Relaxed structures from a DFT study of Cl2 adsorbed on Si(100)-(2×1), with one H on each dimer atom

They can include metastable forms and reference structures, such as a clean host or a free molecule. Learned potentials proposed many of the starting structures, and made any amorphous part.

A slab (Cl2H24Si56), relaxed in r2SCAN+rVV10 with the first 32 atoms held:
82
Lattice="10.8715 0 0 0 10.8715 0 0 0 27" pbc="T T F"
H 0.806 0.806 5.006
H 6.239 0.804 5
H 1.912 1.912 5.006
H 7.35 1.914 5
H 3.524 3.524 5.006
H 8.957 3.522 5
H 4.63 4.63 5.006
H 10.068 4.632 5
H 0.804 6.239 5
H 6.242 6.242 5.006
H 7.348 7.348 5.006
H 1.914 7.35 5
H 3.522 8.957 5
H 8.959 8.959 5.006
H 4.632 10.068 5
H 10.066 10.066 5.006
Si 0 0 5.928
Si 5.436 0 5.928
Si 2.718 2.718 5.928
Si 8.154 2.718 5.928
Si 0 5.436 5.928
Si 5.436 5.436 5.928
Si 2.718 8.154 5.928
Si 8.154 8.154 5.928
Si 4.077 1.359 7.287
Si 9.513 1.359 7.287
Si 1.359 4.077 7.287
Si 6.795 4.077 7.287
Si 4.077 6.795 7.287
Si 9.513 6.795 7.287
Si 1.359 9.513 7.287
Si 6.795 9.513 7.287
Si 8.131 0.024 8.644
Si 5.46 2.695 8.643
Si 10.848 2.741 8.644
Si 8.178 5.411 8.644
Si 2.695 5.459 8.642
Si 0.023 8.132 8.644
Si 5.412 8.177 8.643
Si 2.74 10.849 8.644
Si 1.357 1.359 9.92
Si 4.076 4.076 9.915
Si 6.793 6.792 9.916
Si 9.515 9.517 9.918
Si 6.798 1.362 10.085
Si 9.512 4.075 10.086
Si 1.359 6.794 10.082
Si 4.076 9.513 10.084
Si 10.867 0.005 11.241
Si 2.718 2.718 11.231
Si 5.434 5.434 11.233
Si 8.152 8.154 11.226
Si 5.436 0.004 11.48
Si 8.158 2.716 11.494
Si 0.004 5.431 11.483
Si 2.714 8.154 11.482
Si 9.59 1.285 12.745
Si 4.003 1.438 12.722
Si 1.437 3.996 12.727
Si 6.712 4.147 12.728
Si 4.146 6.715 12.721
Si 9.448 6.878 12.715
Si 6.873 9.441 12.716
Si 1.283 9.59 12.725
Si 2.219 0.504 13.942
Si 3.222 4.928 13.947
Si 7.633 5.966 13.901
Si 5.927 7.663 13.934
Si 10.365 8.663 13.946
Si 8.656 10.36 13.949
Si 0.519 2.207 13.956
Si 4.924 3.224 13.953
H 2.601 0.123 15.334
H 5.296 2.838 15.345
H 2.843 5.311 15.339
H 8.012 5.642 15.327
H 5.569 8.026 15.336
H 10.74 8.274 15.337
H 8.26 10.714 15.341
H 0.177 2.583 15.356
Cl 8.356 3.727 16.248
Cl 8.732 2.066 17.361

A slab (Cl2H24Si56), relaxed in r2SCAN+rVV10 with the first 32 atoms held:
82
Lattice="10.8715 0 0 0 10.8715 0 0 0 27" pbc="T T F"
H 0.806 0.806 5.006
H 6.239 0.804 5
H 1.912 1.912 5.006
H 7.35 1.914 5
H 3.524 3.524 5.006
H 8.957 3.522 5
H 4.63 4.63 5.006
H 10.068 4.632 5
H 0.804 6.239 5
H 6.242 6.242 5.006
H 7.348 7.348 5.006
H 1.914 7.35 5
H 3.522 8.957 5
H 8.959 8.959 5.006
H 4.632 10.068 5
H 10.066 10.066 5.006
Si 0 0 5.928
Si 5.436 0 5.928
Si 2.718 2.718 5.928
Si 8.154 2.718 5.928
Si 0 5.436 5.928
Si 5.436 5.436 5.928
Si 2.718 8.154 5.928
Si 8.154 8.154 5.928
Si 4.077 1.359 7.287
Si 9.513 1.359 7.287
Si 1.359 4.077 7.287
Si 6.795 4.077 7.287
Si 4.077 6.795 7.287
Si 9.513 6.795 7.287
Si 1.359 9.513 7.287
Si 6.795 9.513 7.287
Si 8.13 0.023 8.644
Si 5.46 2.693 8.644
Si 10.849 2.741 8.642
Si 8.177 5.414 8.644
Si 2.695 5.459 8.644
Si 0.022 8.131 8.644
Si 5.413 8.178 8.643
Si 2.743 10.849 8.644
Si 1.359 1.358 9.916
Si 4.076 4.074 9.916
Si 6.797 6.799 9.918
Si 9.511 9.512 9.92
Si 6.794 1.357 10.086
Si 9.513 4.076 10.082
Si 1.359 6.796 10.084
Si 4.081 9.516 10.085
Si 0.001 0 11.231
Si 2.717 2.716 11.233
Si 5.435 5.436 11.227
Si 8.15 8.159 11.241
Si 8.158 2.713 11.483
Si 10.868 5.436 11.482
Si 2.719 8.158 11.481
Si 5.44 10.87 11.494
Si 9.591 1.278 12.727
Si 3.995 1.43 12.729
Si 1.428 3.998 12.722
Si 6.73 4.16 12.716
Si 4.156 6.723 12.716
Si 9.437 6.872 12.725
Si 6.873 9.439 12.745
Si 1.286 9.592 12.722
Si 0.505 2.21 13.947
Si 4.915 3.248 13.903
Si 3.21 4.945 13.934
Si 7.647 5.946 13.946
Si 5.938 7.642 13.95
Si 10.373 8.658 13.941
Si 2.207 0.506 13.953
Si 8.674 10.361 13.955
H 2.579 0.122 15.345
H 0.125 2.593 15.339
H 5.294 2.926 15.329
H 2.851 5.309 15.336
H 8.023 5.557 15.337
H 5.543 7.998 15.342
H 10.755 8.277 15.333
H 8.334 10.736 15.355
Cl 5.659 1.009 16.258
Cl 6.053 10.223 17.368

A slab (Cl2H24Si56), relaxed in r2SCAN+rVV10 with the first 32 atoms held:
82
Lattice="10.8715 0 0 0 10.8715 0 0 0 27" pbc="T T F"
H 0.806 0.806 5.006
H 6.239 0.804 5
H 1.912 1.912 5.006
H 7.35 1.914 5
H 3.524 3.524 5.006
H 8.957 3.522 5
H 4.63 4.63 5.006
H 10.068 4.632 5
H 0.804 6.239 5
H 6.242 6.242 5.006
H 7.348 7.348 5.006
H 1.914 7.35 5
H 3.522 8.957 5
H 8.959 8.959 5.006
H 4.632 10.068 5
H 10.066 10.066 5.006
Si 0 0 5.928
Si 5.436 0 5.928
Si 2.718 2.718 5.928
Si 8.154 2.718 5.928
Si 0 5.436 5.928
Si 5.436 5.436 5.928
Si 2.718 8.154 5.928
Si 8.154 8.154 5.928
Si 4.077 1.359 7.287
Si 9.513 1.359 7.287
Si 1.359 4.077 7.287
Si 6.795 4.077 7.287
Si 4.077 6.795 7.287
Si 9.513 6.795 7.287
Si 1.359 9.513 7.287
Si 6.795 9.513 7.287
Si 8.13 0.023 8.644
Si 5.457 2.695 8.644
Si 10.85 2.741 8.644
Si 8.179 5.412 8.643
Si 2.694 5.459 8.644
Si 0.024 8.129 8.643
Si 5.412 8.178 8.643
Si 2.742 10.85 8.644
Si 1.361 1.361 9.92
Si 4.074 4.075 9.92
Si 6.796 6.797 9.915
Si 9.513 9.511 9.914
Si 6.792 1.359 10.084
Si 9.516 4.078 10.084
Si 1.359 6.794 10.086
Si 4.077 9.514 10.085
Si 2.716 2.72 11.243
Si 5.439 5.434 11.227
Si 8.155 8.154 11.232
Si 0.002 10.867 11.228
Si 5.433 0.001 11.489
Si 8.155 2.717 11.478
Si 0.002 5.436 11.49
Si 2.716 8.157 11.486
Si 9.589 1.278 12.711
Si 3.997 1.435 12.734
Si 1.429 3.997 12.742
Si 6.724 4.154 12.717
Si 4.163 6.726 12.717
Si 9.437 6.874 12.726
Si 6.873 9.437 12.725
Si 1.283 9.594 12.729
Si 4.945 3.221 13.942
Si 3.244 4.924 13.928
Si 7.649 5.941 13.943
Si 5.948 7.646 13.945
Si 10.364 8.664 13.945
Si 8.662 10.368 13.941
Si 2.205 0.511 13.957
Si 0.489 2.204 13.95
H 2.583 0.128 15.349
H 0.059 2.561 15.331
H 5.337 2.854 15.333
H 2.893 5.35 15.328
H 8.025 5.559 15.336
H 5.563 8.022 15.337
H 10.741 8.286 15.34
H 8.285 10.752 15.334
Cl 2.502 3.49 16.797
Cl 1.982 1.981 18.028

A slab (Cl2H24Si56), relaxed in r2SCAN+rVV10 with the first 32 atoms held:
82
Lattice="10.8715 0 0 0 10.8715 0 0 0 27" pbc="T T F"
H 0.806 0.806 5.006
H 6.239 0.804 5
H 1.912 1.912 5.006
H 7.35 1.914 5
H 3.524 3.524 5.006
H 8.957 3.522 5
H 4.63 4.63 5.006
H 10.068 4.632 5
H 0.804 6.239 5
H 6.242 6.242 5.006
H 7.348 7.348 5.006
H 1.914 7.35 5
H 3.522 8.957 5
H 8.959 8.959 5.006
H 4.632 10.068 5
H 10.066 10.066 5.006
Si 0 0 5.928
Si 5.436 0 5.928
Si 2.718 2.718 5.928
Si 8.154 2.718 5.928
Si 0 5.436 5.928
Si 5.436 5.436 5.928
Si 2.718 8.154 5.928
Si 8.154 8.154 5.928
Si 4.077 1.359 7.287
Si 9.513 1.359 7.287
Si 1.359 4.077 7.287
Si 6.795 4.077 7.287
Si 4.077 6.795 7.287
Si 9.513 6.795 7.287
Si 1.359 9.513 7.287
Si 6.795 9.513 7.287
Si 8.13 0.023 8.644
Si 5.457 2.695 8.644
Si 10.85 2.741 8.643
Si 8.179 5.412 8.643
Si 2.695 5.459 8.644
Si 0.024 8.129 8.643
Si 5.412 8.178 8.643
Si 2.742 10.85 8.644
Si 1.36 1.36 9.919
Si 4.074 4.075 9.92
Si 6.796 6.797 9.914
Si 9.513 9.511 9.915
Si 6.792 1.359 10.084
Si 9.516 4.078 10.084
Si 1.36 6.795 10.086
Si 4.077 9.514 10.085
Si 2.715 2.719 11.242
Si 5.44 5.434 11.227
Si 8.154 8.155 11.232
Si 0.002 10.867 11.228
Si 5.433 0.001 11.489
Si 8.156 2.717 11.478
Si 0.002 5.437 11.49
Si 2.716 8.158 11.486
Si 9.59 1.279 12.711
Si 3.997 1.435 12.734
Si 1.428 3.997 12.741
Si 6.725 4.154 12.717
Si 4.163 6.727 12.716
Si 9.437 6.875 12.726
Si 6.873 9.437 12.725
Si 1.283 9.595 12.73
Si 4.946 3.221 13.941
Si 3.245 4.925 13.924
Si 7.65 5.941 13.943
Si 5.949 7.646 13.945
Si 10.364 8.664 13.945
Si 8.662 10.368 13.941
Si 2.205 0.512 13.959
Si 0.49 2.205 13.951
H 0.058 2.564 15.331
H 5.334 2.856 15.334
H 2.892 5.348 15.325
H 8.025 5.56 15.336
H 5.563 8.022 15.338
H 10.741 8.286 15.339
H 8.286 10.753 15.334
H 2.583 0.129 15.35
Cl 2.498 3.541 16.803
Cl 1.977 2.056 18.066

A slab (Cl2H24Si56), relaxed in r2SCAN+rVV10 with the first 32 atoms held:
82
Lattice="10.8715 0 0 0 10.8715 0 0 0 27" pbc="T T F"
H 0.806 0.806 5.006
H 6.239 0.804 5
H 1.912 1.912 5.006
H 7.35 1.914 5
H 3.524 3.524 5.006
H 8.957 3.522 5
H 4.63 4.63 5.006
H 10.068 4.632 5
H 0.804 6.239 5
H 6.242 6.242 5.006
H 7.348 7.348 5.006
H 1.914 7.35 5
H 3.522 8.957 5
H 8.959 8.959 5.006
H 4.632 10.068 5
H 10.066 10.066 5.006
Si 0 0 5.928
Si 5.436 0 5.928
Si 2.718 2.718 5.928
Si 8.154 2.718 5.928
Si 0 5.436 5.928
Si 5.436 5.436 5.928
Si 2.718 8.154 5.928
Si 8.154 8.154 5.928
Si 4.077 1.359 7.287
Si 9.513 1.359 7.287
Si 1.359 4.077 7.287
Si 6.795 4.077 7.287
Si 4.077 6.795 7.287
Si 9.513 6.795 7.287
Si 1.359 9.513 7.287
Si 6.795 9.513 7.287
Si 8.153 0.015 8.642
Si 5.439 2.703 8.641
Si 10.846 2.744 8.648
Si 2.704 5.437 8.642
Si 8.176 5.414 8.643
Si 0.016 8.151 8.641
Si 5.412 8.178 8.646
Si 2.744 10.846 8.647
Si 1.36 1.359 9.919
Si 6.794 6.795 9.918
Si 6.795 1.359 10.029
Si 4.049 4.046 9.965
Si 1.359 6.795 10.03
Si 9.544 9.54 9.965
Si 9.509 4.081 10.087
Si 4.078 9.512 10.092
Si 5.429 5.429 11.232
Si 8.161 8.16 11.232
Si 0.046 0.044 11.308
Si 2.674 2.672 11.308
Si 5.473 0.018 11.45
Si 8.115 2.709 11.447
Si 0.01 5.475 11.447
Si 2.7 8.117 11.451
Si 9.533 1.303 12.727
Si 4.055 1.421 12.743
Si 1.415 4.056 12.728
Si 6.712 4.151 12.72
Si 4.149 6.711 12.715
Si 9.439 6.878 12.72
Si 6.878 9.441 12.715
Si 1.296 9.536 12.745
Si 7.644 5.946 13.929
Si 5.945 7.645 13.925
H 4.077 9.512 13.931
Si 10.647 2.942 13.986
Si 4.934 3.234 13.97
Si 3.225 4.938 13.964
Si 10.355 8.656 13.97
Si 8.651 10.366 13.963
Si 3.024 10.567 13.965
H 9.611 3.979 14.26
H 8.008 5.581 15.329
H 5.578 8.011 15.324
H 5.322 2.865 15.362
H 2.852 5.328 15.354
H 10.723 8.269 15.363
H 8.26 10.739 15.353
Cl 0.395 2.32 15.852
Cl 2.751 10.847 15.991
